Relaxed structures: P63/mmc PtSb(10-10) on Fm-3m MgO(100)

3 cells of PtSb(10-10) on 8 of MgO(100), with [1-210] along [001]; the film is strained by +1.1% and +0.6% in the plane and −0.8% along its normal. The learned potential PET-MAD placed the film on the substrate, for up to three pairs of terminations. DFT then relaxed up to 6 Å on each side of the interface, with the rest of the substrate held and the rest of the film rigid, and the same atoms of each slab alone.

The interface (72 Mg, 72 O, 24 Pt and 24 Sb atoms), relaxed in r2SCAN+rVV10:
192
Lattice="2.9591 2.9591 0 -11.8363 11.8363 0 0 0 46.08" pbc="T T F"
O 1.477 1.479 6.706
Mg -0.003 2.959 6.722
Mg 2.956 2.959 6.722
O -1.482 4.438 6.706
O 1.477 4.438 6.706
Mg -2.962 5.918 6.722
Mg -0.003 5.918 6.722
O -4.441 7.397 6.706
O -1.482 7.397 6.706
Mg -5.921 8.877 6.722
Mg -2.962 8.877 6.722
O -7.4 10.357 6.706
O -4.441 10.356 6.706
Mg -8.88 11.836 6.722
Mg -5.921 11.836 6.722
O -7.4 13.316 6.706
Mg 1.477 1.479 8.81
O -0.003 2.958 8.829
O 2.956 2.958 8.829
Mg -1.482 4.439 8.81
Mg 1.477 4.439 8.81
O -2.962 5.918 8.829
O -0.003 5.918 8.829
Mg -4.441 7.397 8.81
Mg -1.482 7.397 8.81
O -5.921 8.877 8.829
O -2.962 8.877 8.829
Mg -7.4 10.357 8.81
Mg -4.441 10.357 8.81
O -8.88 11.836 8.829
O -5.921 11.836 8.829
Mg -7.4 13.316 8.81
O 1.478 1.479 10.922
Mg -0.002 2.959 10.905
Mg 2.957 2.959 10.905
O -1.481 4.438 10.922
O 1.478 4.438 10.922
Mg -2.961 5.918 10.905
Mg -0.002 5.918 10.905
O -4.44 7.397 10.922
O -1.481 7.397 10.922
Mg -5.92 8.877 10.905
Mg -2.961 8.877 10.905
O -7.4 10.356 10.922
O -4.44 10.356 10.922
Mg -8.879 11.836 10.905
Mg -5.92 11.836 10.905
O -7.4 13.315 10.922
O 0 0 13.005
Mg -1.479 1.479 13.005
Mg 1.48 1.48 13.005
O -2.959 2.959 13.005
O 0 2.959 13.005
Mg -4.439 4.439 13.005
Mg -1.48 4.439 13.005
O -5.918 5.918 13.005
O -2.959 5.918 13.005
Mg -7.398 7.398 13.005
Mg -4.439 7.398 13.005
O -8.877 8.877 13.005
O -5.918 8.877 13.005
Mg -10.357 10.357 13.005
Mg -7.398 10.357 13.005
O -8.877 11.836 13.005
Mg 0 0 15.097
O -1.479 1.479 15.097
O 1.48 1.48 15.097
Mg -2.959 2.959 15.097
Mg 0 2.959 15.097
O -4.439 4.439 15.097
O -1.48 4.439 15.097
Mg -5.918 5.918 15.097
Mg -2.959 5.918 15.097
O -7.398 7.398 15.097
O -4.439 7.398 15.097
Mg -8.877 8.877 15.097
Mg -5.918 8.877 15.097
O -10.357 10.357 15.097
O -7.398 10.357 15.097
Mg -8.877 11.836 15.097
O 0 0 17.189
Mg -1.479 1.479 17.189
Mg 1.48 1.48 17.189
O -2.959 2.959 17.189
O 0 2.959 17.189
Mg -4.439 4.439 17.189
Mg -1.48 4.439 17.189
O -5.918 5.918 17.189
O -2.959 5.918 17.189
Mg -7.398 7.398 17.189
Mg -4.439 7.398 17.189
O -8.877 8.877 17.189
O -5.918 8.877 17.189
Mg -10.357 10.357 17.189
Mg -7.398 10.357 17.189
O -8.877 11.836 17.189
Mg 0 0 19.29
O -1.479 1.479 19.291
O 1.48 1.48 19.29
Mg -2.959 2.96 19.293
Mg -0.001 2.96 19.292
O -4.437 4.438 19.29
O -1.478 4.438 19.291
Mg -5.918 5.919 19.295
Mg -2.959 5.919 19.292
O -7.398 7.399 19.29
O -4.438 7.398 19.29
Mg -8.876 8.877 19.293
Mg -5.917 8.877 19.292
O -10.357 10.358 19.291
O -7.398 10.358 19.291
Mg -8.876 11.835 19.292
O 0 0 21.391
Mg -1.482 1.482 21.4
Mg 1.48 1.48 21.387
O -2.956 2.958 21.392
O 0.003 2.956 21.393
Mg -4.439 4.441 21.399
Mg -1.48 4.441 21.397
O -5.917 5.92 21.392
O -2.956 5.918 21.387
Mg -7.396 7.398 21.399
Mg -4.437 7.399 21.401
O -8.878 8.88 21.392
O -5.918 8.88 21.387
Mg -10.355 10.355 21.4
Mg -7.396 10.357 21.397
O -8.88 11.839 21.393
Mg 0.001 0.001 23.474
O 1.477 1.477 23.522
Mg -2.955 2.96 23.497
Mg -0.011 2.967 23.492
O -4.432 4.438 23.506
O -1.474 4.435 23.51
O 1.483 4.433 23.511
Mg -5.915 5.921 23.512
Mg -2.967 5.926 23.477
O -7.398 7.404 23.506
O -4.436 7.401 23.507
Mg -8.876 8.881 23.498
Mg -5.91 8.87 23.476
O -7.401 10.362 23.509
Mg -8.869 11.825 23.491
O -7.403 13.32 23.511
Sb -2.17 5.699 26.533
Sb -6.106 9.635 26.535
Sb -10.068 13.572 26.511
Pt -0.688 1.25 27.667
Pt -2.668 3.232 27.664
Pt -4.632 5.195 27.698
Pt -6.609 7.173 27.698
Pt -8.572 9.136 27.667
Pt -10.554 11.117 27.669
Sb -0.195 3.716 28.666
Sb -4.14 7.664 28.678
Sb -8.088 11.61 28.667
Sb -3.642 4.208 30.018
Sb -7.596 8.162 30.019
Sb -11.54 12.101 30.001
Pt 0.784 2.736 31.129
Pt -1.171 4.698 31.127
Pt -3.158 6.683 31.137
Pt -5.12 8.646 31.135
Pt -7.105 10.633 31.129
Pt -9.068 12.588 31.128
Sb -1.674 2.239 32.305
Sb -5.62 6.184 32.305
Sb -9.565 10.13 32.305
Sb -2.166 5.691 33.518
Sb -6.112 9.637 33.518
Sb -10.057 13.582 33.518
Pt -0.682 1.25 34.684
Pt -2.663 3.227 34.682
Pt -4.628 5.196 34.684
Pt -6.608 7.172 34.682
Pt -8.573 9.141 34.684
Pt -10.554 11.118 34.682
Sb -0.193 3.716 35.822
Sb -4.138 7.662 35.822
Sb -8.084 11.607 35.822
Sb -3.643 4.209 37.125
Sb -7.588 8.154 37.125
Sb -11.533 12.1 37.125
Pt 0.788 2.736 38.135
Pt -1.167 4.689 38.137
Pt -3.157 6.682 38.135
Pt -5.113 8.634 38.137
Pt -7.103 10.627 38.135
Pt -9.058 12.58 38.137
Sb -1.668 2.233 39.335
Sb -5.614 6.179 39.335
Sb -9.559 10.124 39.335

The strained slab of P63/mmc PtSb(10-10) alone (24 Pt and 24 Sb atoms), relaxed in r2SCAN+rVV10:
48
Lattice="2.9591 2.9591 0 -11.8363 11.8363 0 0 0 25.92" pbc="T T F"
Sb -2.162 5.695 6.563
Sb -6.107 9.641 6.564
Sb -10.053 13.586 6.564
Pt -0.677 1.251 7.734
Pt -2.661 3.235 7.735
Pt -4.622 5.197 7.734
Pt -6.606 7.182 7.735
Pt -8.569 9.141 7.734
Pt -10.552 11.126 7.735
Sb -0.19 3.723 8.715
Sb -4.135 7.669 8.714
Sb -8.081 11.613 8.714
Sb -3.642 4.218 10.066
Sb -7.588 8.163 10.066
Sb -11.533 12.108 10.066
Pt 0.789 2.745 11.18
Pt -1.17 4.704 11.179
Pt -3.156 6.691 11.18
Pt -5.116 8.65 11.179
Pt -7.101 10.636 11.18
Pt -9.061 12.595 11.179
Sb -1.671 2.246 12.355
Sb -5.616 6.191 12.355
Sb -9.562 10.137 12.355
Sb -2.163 5.699 13.568
Sb -6.108 9.644 13.568
Sb -10.054 13.59 13.568
Pt -0.679 1.258 14.733
Pt -2.66 3.234 14.732
Pt -4.624 5.203 14.733
Pt -6.605 7.179 14.732
Pt -8.57 9.149 14.733
Pt -10.551 11.125 14.732
Sb -0.19 3.724 15.872
Sb -4.135 7.669 15.872
Sb -8.081 11.614 15.872
Sb -3.639 4.216 17.175
Sb -7.585 8.161 17.175
Sb -11.53 12.107 17.175
Pt 0.792 2.744 18.185
Pt -1.164 4.696 18.186
Pt -3.154 6.689 18.185
Pt -5.109 8.642 18.186
Pt -7.099 10.634 18.185
Pt -9.055 12.587 18.186
Sb -1.665 2.241 19.385
Sb -5.611 6.186 19.385
Sb -9.556 10.132 19.385
